Relaxed point defects in Ba2La2Se5 (Cmcm)

Each is one defect in a periodic cell, named by the atoms that it adds and removes. Nearby atoms may have rearranged, and its site needn't be the most stable one. Unless it was free, the lattice is the bulk crystal's, which may come from another functional.

La in place of one Se atom (Ba12La13Se29, charge -1), loosely relaxed in r2SCAN+rVV10:
54
Lattice="-6.5821 -7.4816 0 6.5821 -7.4816 0 0 0 18.3903" pbc="T T T"
Ba 2.172 -7.508 0.004
Ba 0.009 -0.045 0.084
Se -4.38 -5.269 0.912
Se 4.382 -5.288 0.902
Se 0.002 -5.237 0.888
La -0.005 -10.951 2.023
La -2.178 -3.473 2.038
La 2.201 -3.476 2.024
Se 2.206 -9.06 2.752
Se -2.194 -9.046 2.753
Se 0 -1.586 2.803
Se 0.009 -12.351 4.585
Ba 0.012 -7.266 4.581
Ba -4.38 -7.235 4.629
Ba 4.388 -7.232 4.626
Se -2.172 -4.877 4.585
Se 2.183 -4.878 4.578
Se -2.184 -9.048 6.422
Se 2.201 -9.04 6.449
Se -0.002 -1.439 6.561
La 0.002 -10.949 7.149
La -2.151 -3.437 7.126
La 2.174 -3.447 7.123
Se -4.354 -5.273 8.2
Se 4.365 -5.275 8.194
Se 0.011 -5.232 8.285
Ba -2.152 -7.511 9.166
Ba 2.198 -7.492 9.208
Ba 0.002 -14.851 9.373
Se -4.43 -9.69 10.013
Se 0.023 -9.711 10.096
Se 4.445 -9.67 10.089
La 2.363 -11.508 10.948
La -2.31 -11.446 10.977
La 0.041 -4.048 11.19
Se -2.212 -5.957 11.932
Se 2.257 -5.96 11.983
La -0.251 -12.041 13.286
Se -2.268 -10.094 13.74
Se 2.01 -10.286 13.752
Ba -4.328 -7.775 13.838
Ba -0.008 -7.578 13.785
Se 0.015 -2.654 13.771
Ba 4.237 -7.958 13.923
Se 0.057 -13.578 15.639
Se -2.183 -5.953 15.639
Se 2.214 -5.958 15.644
La 0.024 -4.031 16.376
La 2.268 -11.551 16.525
La -2.231 -11.505 16.481
Se 4.404 -9.664 17.41
Se -4.39 -9.705 17.494
Se 0.016 -9.748 17.498
Ba -2.164 -7.517 18.388

La in place of one Se atom (Ba12La13Se29, charge -3), relaxed in r2SCAN+rVV10:
54
Lattice="-6.5821 -7.4816 0 6.5821 -7.4816 0 0 0 18.3903" pbc="T T T"
Ba -2.18 -7.438 0.015
Ba 2.178 -7.439 0.016
Se -4.385 -5.2 0.838
Se -0.003 -5.167 0.811
Se 4.382 -5.205 0.844
La -0.002 -10.937 1.985
La -2.187 -3.423 1.96
La 2.182 -3.425 1.966
Se -0.003 -1.475 2.699
Se -2.196 -9.018 2.757
Se 2.191 -9.019 2.758
Se -2.173 -4.904 4.504
Se 2.17 -4.911 4.506
Se -0.002 -12.364 4.573
Ba -0.003 -7.333 4.643
Ba -4.39 -7.283 4.651
Ba 4.387 -7.286 4.651
Se -2.175 -9.152 6.447
Se 2.17 -9.152 6.449
Se 0.002 -1.551 6.532
La -2.172 -3.565 7.113
La 2.171 -3.568 7.11
La -0.002 -11.09 7.215
Se -4.331 -5.431 8.172
Se 0 -5.39 8.235
Se 4.331 -5.431 8.181
Ba -2.168 -7.652 9.223
Ba 2.171 -7.652 9.228
Ba -6.576 -7.481 9.377
Se -4.447 -9.838 9.973
Se 4.459 -9.83 9.975
Se 0.005 -9.877 10.2
La -2.367 -11.645 11.067
La 2.379 -11.645 11.061
La 0.001 -4.128 11.177
Se -2.096 -6.097 11.957
Se 2.11 -6.092 11.961
La 0.004 -11.736 12.803
Se 2.236 -10.083 13.74
Se 0.009 -2.569 13.697
Se -2.235 -10.087 13.752
Ba -4.313 -7.685 13.856
Ba 4.322 -7.697 13.888
Ba 0.006 -7.626 13.934
Se 0.007 -13.356 15.446
Se -2.186 -5.89 15.651
Se 2.193 -5.888 15.655
La 0.004 -3.925 16.329
La -2.229 -11.448 16.389
La 2.236 -11.443 16.38
Se -4.389 -9.615 17.436
Se 4.397 -9.605 17.425
Se 0.002 -9.663 17.46
Ba 0.005 -14.882 18.31

La in place of one Se atom (Ba12La13Se29, charge +2, atomic moments summing to 1.2 μB), relaxed in r2SCAN+rVV10:
54
Lattice="-6.5821 -7.4816 0 6.5821 -7.4816 0 0 0 18.3903" pbc="T T T"
Ba 2.275 -7.464 0.019
Ba -0.01 -0.029 0.018
Se -4.361 -5.317 0.893
Se -0.007 -5.32 0.88
Se 4.444 -5.391 1.426
La 0.119 -10.88 1.656
La 2.103 -3.489 1.923
La -2.177 -3.531 2.013
Se -2.186 -9.06 2.714
Se 2.158 -9.134 2.749
Se -0.014 -1.613 2.757
La -1.864 -11.314 4.609
Ba 4.294 -7.567 4.589
Ba -4.458 -7.225 4.578
Ba -0.062 -7.248 4.582
Se -2.28 -4.885 4.609
Se 2.032 -4.872 4.602
Se 2.162 -9.112 6.446
Se -0.004 -1.594 6.433
Se -2.183 -9.037 6.473
La -2.17 -3.502 7.189
La 2.112 -3.466 7.273
La 0.121 -10.843 7.551
Se 4.46 -5.375 7.73
Se -4.358 -5.274 8.319
Se 0.002 -5.283 8.329
Ba -2.182 -7.47 9.242
Ba 6.58 -7.48 9.165
Ba 2.288 -7.428 9.167
Se -4.349 -9.728 10.091
Se 4.41 -9.72 10.09
Se 0.027 -9.622 10.256
La 2.255 -11.487 11.284
La 0.02 -4.004 11.253
La -2.182 -11.436 11.361
Se -0.008 -13.355 11.901
Se 2.257 -5.888 11.923
Se -2.161 -5.897 11.961
Se 2.214 -10.067 13.802
Se -2.204 -9.991 13.814
Ba -4.406 -7.66 13.78
Ba 0.05 -7.699 13.779
Ba 4.422 -7.747 13.777
Se 0.057 -2.595 13.802
Se -2.168 -5.915 15.619
Se -0.01 -13.379 15.678
Se 2.249 -5.912 15.658
La -2.189 -11.473 16.255
La 2.247 -11.511 16.306
La 0.014 -4.029 16.336
Se 0.022 -9.661 17.348
Se -4.359 -9.759 17.503
Se 4.403 -9.759 17.511
Ba -2.187 -7.501 18.33

La in place of one Se atom (Ba12La13Se29, charge +4, atomic moments summing to 0.3 μB), loosely relaxed in r2SCAN+rVV10:
54
Lattice="-6.5821 -7.4816 0 6.5821 -7.4816 0 0 0 18.3903" pbc="T T T"
Ba 2.298 -7.484 0.017
Se -0.019 -5.363 0.91
Se -4.378 -5.338 0.871
La 0.117 -10.912 1.56
Se 4.464 -5.424 1.631
La 2.057 -3.508 1.836
La -2.206 -3.571 2
Se -2.184 -9.165 2.748
Se 2.088 -9.188 2.747
Se -0.016 -1.661 2.729
Ba 4.278 -7.639 4.521
Ba -4.47 -7.279 4.532
La -1.849 -11.425 4.648
Ba -0.057 -7.214 4.56
Se -2.32 -4.918 4.609
Se 2.066 -4.811 4.592
Se 2.093 -9.129 6.448
Se -0.005 -1.607 6.43
Se -2.148 -9.107 6.47
La -2.205 -3.521 7.18
La 2.046 -3.442 7.326
Se 4.575 -5.361 7.438
La 0.126 -10.744 7.756
Se 0.008 -5.302 8.286
Se -4.386 -5.235 8.353
Ba -6.58 -7.481 9.175
Ba 2.363 -7.392 9.161
Ba -2.201 -7.438 9.254
Se -4.325 -9.736 10.07
Se 4.422 -9.728 10.056
Se 0.068 -9.526 10.34
La 2.285 -11.468 11.337
La 0.023 -3.999 11.274
La -2.174 -11.376 11.486
Se -0.019 -13.318 11.873
Se 2.289 -5.857 11.906
Se -2.15 -5.885 11.959
Se 2.215 -10.033 13.817
Se -2.203 -9.868 13.848
Ba 4.432 -7.742 13.782
Ba -4.434 -7.611 13.787
Ba 0.085 -7.642 13.78
Se 0.073 -2.581 13.794
Se -2.169 -5.926 15.629
Se -0.031 -13.361 15.687
Se 2.262 -5.9 15.679
La -2.194 -11.447 16.187
La 2.259 -11.518 16.278
La -0.003 -4.036 16.303
Se 0.039 -9.657 17.344
Se -4.37 -9.767 17.499
Se 4.401 -9.786 17.532
Ba -2.2 -7.522 18.319
Ba -0.036 -0.047 18.385

La in place of one Ba atom (Ba23La25Se60, charge +1), relaxed in r2SCAN+rVV10:
108
Lattice="-13.1643 0 0 0 14.9631 0 0 0 -18.3903" pbc="T T T"
Se -11.07 2.096 -17.511
Se -2.094 2.095 -17.511
Se -6.581 2.238 -17.5
Se -8.794 9.745 -17.51
Se -4.37 9.745 -17.51
Se 0 9.754 -17.507
La -8.775 3.991 -16.356
La -4.387 3.991 -16.356
La 0 3.997 -16.334
La -10.966 11.518 -16.349
La -6.582 11.504 -16.336
La -2.197 11.518 -16.349
Se 0 13.537 -15.801
Se -10.966 5.88 -15.656
Se -6.582 5.878 -15.658
Se -2.199 5.881 -15.656
Se -8.777 13.396 -15.643
Se -4.388 13.395 -15.643
Ba -10.971 0.261 -13.789
Ba -6.583 0.251 -13.778
Ba -2.194 0.261 -13.789
Se -8.779 2.607 -13.798
Se -4.387 2.607 -13.798
Se -0.001 2.613 -13.778
Ba -8.777 7.721 -13.792
Ba -4.387 7.721 -13.791
Ba 0 7.729 -13.788
Se -10.974 10.097 -13.813
Se -6.582 10.075 -13.796
Se -2.191 10.097 -13.814
Se -0.001 13.397 -11.97
Se -10.97 5.916 -11.948
Se -6.583 5.913 -11.947
Se -2.194 5.916 -11.948
Se -8.774 13.396 -11.946
Se -4.391 13.396 -11.946
La -8.777 4.022 -11.229
La -4.387 4.022 -11.23
La 0.001 4.026 -11.224
La -10.965 11.505 -11.24
La -6.582 11.499 -11.235
La -2.198 11.505 -11.24
Se -10.973 2.243 -10.087
Se -6.582 2.239 -10.098
Se -2.191 2.243 -10.087
Se -8.778 9.723 -10.095
Se -4.386 9.723 -10.095
Se 0.001 9.722 -10.108
Ba -8.777 0.002 -9.197
Ba -4.386 0.002 -9.197
Ba 0.001 0.001 -9.196
Ba -10.969 7.483 -9.197
Ba -6.582 7.484 -9.197
Ba -2.195 7.483 -9.197
Se -8.776 5.244 -8.298
Se -4.387 5.244 -8.298
Se 0 5.243 -8.285
Se -10.97 12.724 -8.306
Se -6.582 12.728 -8.295
Se -2.192 12.724 -8.306
La -10.965 3.462 -7.152
La -6.582 3.467 -7.158
La -2.2 3.462 -7.151
La -8.776 10.944 -7.163
La -4.387 10.944 -7.163
La 0 10.942 -7.17
Se -8.773 1.57 -6.447
Se -4.39 1.57 -6.447
Se 0.001 1.571 -6.423
Se -10.97 9.051 -6.446
Se -6.581 9.054 -6.446
Se -2.192 9.051 -6.446
Se -10.971 4.872 -4.579
Se -6.581 4.892 -4.598
Se -2.191 4.871 -4.579
Ba -8.776 7.247 -4.602
Ba -4.387 7.247 -4.602
Ba 0.001 7.238 -4.604
Se -8.777 12.36 -4.595
Se -4.385 12.36 -4.595
Se 0.001 12.353 -4.614
Ba -10.97 14.706 -4.604
Ba -6.581 14.716 -4.615
Ba -2.192 14.707 -4.604
Se -8.776 1.573 -2.75
Se -4.386 1.573 -2.75
Se -10.964 9.086 -2.736
Se -6.582 9.09 -2.735
Se -2.2 9.086 -2.737
Se 0.001 1.432 -2.595
La -6.582 3.465 -2.057
La -0.001 10.967 -2.058
La -10.967 3.45 -2.044
La -2.196 3.45 -2.044
La -8.775 10.978 -2.037
La -4.389 10.978 -2.037
Se -8.795 5.223 -0.884
Se -4.369 5.223 -0.885
Se 0.001 5.214 -0.885
Se -6.582 12.731 -0.893
Se -11.07 12.872 -0.883
Se -2.093 12.873 -0.884
Ba -8.75 0.003 -0.002
Ba -4.413 0.002 -0.002
La 0.001 0.004 -0.002
Ba -10.984 7.484 -0.001
Ba -6.581 7.483 -0.001
Ba -2.179 7.484 -0.001

Ba in place of one La atom (Ba25La23Se60, charge -1), relaxed in r2SCAN+rVV10:
108
Lattice="-13.1643 0 0 0 14.9631 0 0 0 -18.3903" pbc="T T T"
Ba -6.582 7.492 -18.382
Se -10.872 2.207 -17.587
Se -2.292 2.207 -17.588
Se -6.581 2.263 -17.52
Se -8.781 9.742 -17.533
Se -4.383 9.741 -17.533
Se 0 9.729 -17.523
La -8.784 4.051 -16.375
La -4.379 4.052 -16.376
La -10.967 11.508 -16.38
La -6.581 11.504 -16.392
La -2.196 11.507 -16.379
Ba 0 4.038 -16.272
Se -8.766 13.396 -15.677
Se -4.398 13.396 -15.676
Se 0 13.395 -15.665
Se -6.583 5.924 -15.637
Se -10.798 6.086 -15.648
Se -2.366 6.085 -15.648
Ba -10.95 0.212 -13.803
Ba -2.215 0.212 -13.802
Ba -6.583 0.254 -13.821
Se -8.784 2.605 -13.814
Se -4.382 2.605 -13.815
Ba -0.001 7.747 -13.846
Ba -8.758 7.77 -13.77
Ba -4.407 7.769 -13.771
Se -10.979 10.121 -13.807
Se -6.583 10.144 -13.81
Se -2.188 10.121 -13.806
Se -0.001 2.443 -13.576
Se -8.772 13.392 -11.953
Se -4.393 13.392 -11.953
Se -0.001 13.363 -11.955
Se -10.983 5.924 -11.948
Se -6.583 5.918 -11.94
Se -2.183 5.924 -11.948
La -8.785 4.025 -11.26
La -4.38 4.025 -11.262
La 0 4.024 -11.204
La -10.969 11.497 -11.241
La -6.582 11.508 -11.239
La -2.195 11.497 -11.241
Se -10.949 2.248 -10.067
Se -6.582 2.244 -10.115
Se -2.216 2.248 -10.068
Se -8.773 9.715 -10.106
Se -4.391 9.715 -10.106
Se 0 9.722 -10.093
Ba -8.771 0.002 -9.209
Ba -4.393 0.002 -9.209
Ba 0 0.013 -9.235
Ba -10.973 7.484 -9.196
Ba -6.582 7.482 -9.193
Ba -2.191 7.484 -9.196
Se -8.775 5.253 -8.314
Se -4.388 5.253 -8.315
Se 0 5.265 -8.265
Se -10.974 12.734 -8.308
Se -6.581 12.728 -8.3
Se -2.189 12.735 -8.308
La -10.967 3.464 -7.169
La -6.582 3.471 -7.178
La -2.198 3.463 -7.17
La -8.783 10.947 -7.169
La -4.38 10.947 -7.169
La 0 10.942 -7.163
Se -8.767 1.57 -6.466
Se -4.396 1.57 -6.466
Se 0.001 1.562 -6.472
Se -10.97 9.055 -6.453
Se -6.581 9.066 -6.455
Se -2.192 9.054 -6.453
Se -10.935 4.873 -4.626
Se -6.581 4.884 -4.626
Se -2.227 4.873 -4.627
Ba -8.771 7.238 -4.603
Ba -4.391 7.238 -4.603
Ba 0.001 7.185 -4.561
Se -8.778 12.364 -4.62
Se -4.384 12.364 -4.62
Se 0.001 12.371 -4.619
Ba -10.969 14.721 -4.61
Ba -6.581 14.718 -4.618
Ba -2.193 14.722 -4.61
Se -8.764 1.571 -2.792
Se -4.398 1.571 -2.792
Se 0.001 1.574 -2.771
Se -10.97 9.078 -2.781
Se -6.581 9.051 -2.756
Se -2.193 9.077 -2.78
La -10.966 3.469 -2.051
La -6.582 3.462 -2.064
La -2.198 3.469 -2.052
La -8.78 10.95 -2.057
La -4.384 10.95 -2.057
La 0 10.967 -2.059
Se 0.001 5.346 -1.127
Se -8.761 5.269 -0.949
Se -4.403 5.27 -0.95
Se -10.975 12.743 -0.919
Se -6.582 12.717 -0.939
Se -2.189 12.743 -0.92
Ba -8.746 0.002 -0.046
Ba -4.417 0.001 -0.045
Ba 0 0.045 0
Ba -10.972 7.484 -0.048
Ba -2.192 7.483 -0.047
